Relaxed surfaces of Lu3Ru2Cd (P4/mmm)

Miller indices refer to the conventional cell with roughly a = 3.4 Å, c = 11.0 Å. A slab's termination, or an adsorbate's site, needn't be the most stable one. Unless it was free, the lattice is the bulk crystal's, which may come from another functional.

A (001) slab with Lu3Ru2 beyond the crystal's formula (CdLu6Ru4), relaxed in r2SCAN+rVV10:
11
Lattice="3.3415 0 0 0 3.3415 0 0 0 32.3974" pbc="T T F"
Lu 0 0 7.659
Ru 1.671 1.671 9.115
Lu 0 0 10.853
Ru 1.671 1.671 12.544
Lu 0 0 14.074
Cd 1.671 1.671 16.199
Lu 0 0 18.324
Ru 1.671 1.671 19.853
Lu 0 0 21.544
Ru 1.671 1.671 23.282
Lu 0 0 24.739

A (001) slab with Lu beyond the crystal's formula (CdLu4Ru2), relaxed in r2SCAN+rVV10:
7
Lattice="3.3415 0 0 0 3.3415 0 0 0 25.9524" pbc="T T F"
Lu 0 0 7.691
Ru 1.671 1.671 9.21
Lu 0 0 10.867
Cd 1.671 1.671 12.976
Lu 0 0 15.086
Ru 1.671 1.671 16.743
Lu 0 0 18.262

A (001) slab with Cd beyond the crystal's formula (Cd2Lu3Ru2), relaxed in r2SCAN+rVV10:
7
Lattice="3.3415 0 0 0 3.3415 0 0 0 25.9524" pbc="T T F"
Cd 1.671 1.671 7.569
Lu 0 0 9.744
Ru 1.671 1.671 11.277
Lu 0 0 12.976
Ru 1.671 1.671 14.675
Lu 0 0 16.208
Cd 1.671 1.671 18.384

A (001) slab with Cd2Lu beyond the crystal's formula (Cd3Lu4Ru2), relaxed in r2SCAN+rVV10:
9
Lattice="3.3415 0 0 0 3.3415 0 0 0 29.3337" pbc="T T F"
Cd 1.671 1.671 7.165
Lu 0 0 9.344
Ru 1.671 1.671 10.937
Lu 0 0 12.543
Cd 1.671 1.671 14.667
Lu 0 0 16.791
Ru 1.671 1.671 18.397
Lu 0 0 19.99
Cd 1.671 1.671 22.169
